Relaxed surfaces of BeSe (F-43m)

Miller indices refer to the conventional cell with roughly a = 5.1 Å. A slab's termination, or an adsorbate's site, needn't be the most stable one. Unless it was free, the lattice is the bulk crystal's, which may come from another functional.

A (100) slab with Se2 beyond the crystal's formula (10 Be and 12 Se atoms), relaxed in r2SCAN+rVV10:
22
Lattice="5.1482 0 0 0 5.1482 0 0 0 26.7705" pbc="T T F"
Se 3.441 0.867 6.93
Se 1.707 4.281 6.93
Be 0 0 8.228
Be 2.574 2.574 8.228
Se 1.224 1.35 9.525
Se 3.924 3.798 9.525
Be 2.574 0 10.757
Be 0 2.574 10.866
Se 3.849 1.274 12.098
Se 1.3 3.874 12.098
Be 0 0 13.385
Be 2.574 2.574 13.385
Se 1.3 1.274 14.673
Se 3.849 3.874 14.673
Be 0 2.574 15.905
Be 2.574 0 16.013
Se 3.924 1.35 17.245
Se 1.224 3.798 17.245
Be 0 0 18.543
Be 2.574 2.574 18.543
Se 1.707 0.867 19.841
Se 3.441 4.281 19.841

A (100) slab (12 Be and 12 Se atoms), relaxed in r2SCAN+rVV10:
24
Lattice="5.1482 0 0 0 5.1482 0 0 0 29.3446" pbc="T T F"
Be 0 0 8.039
Se 1.407 1.407 8.156
Se 3.741 3.741 8.156
Be 2.574 0 9.504
Be 0 2.574 9.504
Se 3.865 1.283 10.812
Se 1.283 3.865 10.812
Be 0 0 12.1
Be 2.574 2.574 12.094
Se 1.288 1.288 13.385
Se 3.86 3.86 13.385
Be 2.574 0 14.672
Be 0 2.574 14.672
Se 3.86 1.288 15.96
Se 1.288 3.86 15.96
Be 0 0 17.244
Be 2.574 2.574 17.25
Se 1.283 1.283 18.533
Se 3.865 3.865 18.533
Be 2.574 0 19.84
Be 0 2.574 19.84
Se 3.741 1.407 21.188
Se 1.407 3.741 21.188
Be 0 0 21.306

A (100) slab with Se4 beyond the crystal's formula (10 Be and 14 Se atoms), relaxed in r2SCAN+rVV10:
24
Lattice="5.1482 0 0 0 5.1482 0 0 0 31.9187" pbc="T T F"
Se 2.467 2.574 8.224
Se 1.086 1.193 9.539
Se 3.848 3.955 9.539
Be 2.467 0 10.81
Be 5.041 2.574 10.81
Se 3.76 1.281 12.098
Se 1.174 3.867 12.098
Be 5.041 0 13.389
Be 2.467 2.574 13.381
Se 1.181 1.289 14.672
Se 3.752 3.86 14.672
Be 2.467 0 15.959
Be 5.041 2.574 15.959
Se 3.755 1.286 17.246
Se 1.178 3.863 17.246
Be 5.041 0 18.538
Be 2.467 2.574 18.53
Se 1.185 1.293 19.821
Se 3.748 3.856 19.821
Be 2.467 0 21.108
Be 5.041 2.574 21.108
Se 3.66 1.381 22.379
Se 1.274 3.767 22.379
Se 5.041 0 23.695

A (100) slab (12 Be and 12 Se atoms), relaxed in r2SCAN+rVV10:
24
Lattice="5.1482 0 0 0 5.1482 0 0 0 29.3446" pbc="T T F"
Se 1.287 3.861 6.794
Be 2.248 2.901 8.329
Be 0.327 4.822 8.329
Se 1.287 1.287 9.507
Se 3.861 3.861 9.507
Be 2.594 0.02 10.814
Be 5.128 2.554 10.814
Se 3.861 1.287 12.111
Se 1.287 3.861 12.086
Be 2.57 2.579 13.385
Be 0.005 5.144 13.385
Se 1.287 1.287 14.672
Se 3.861 3.861 14.672
Be 0.005 2.579 15.96
Be 2.57 5.144 15.96
Se 3.861 1.287 17.234
Se 1.287 3.861 17.259
Be 5.128 0.02 18.531
Be 2.594 2.554 18.531
Se 1.287 1.287 19.837
Se 3.861 3.861 19.837
Be 0.327 2.901 21.015
Be 2.248 4.822 21.015
Se 1.287 3.861 22.551
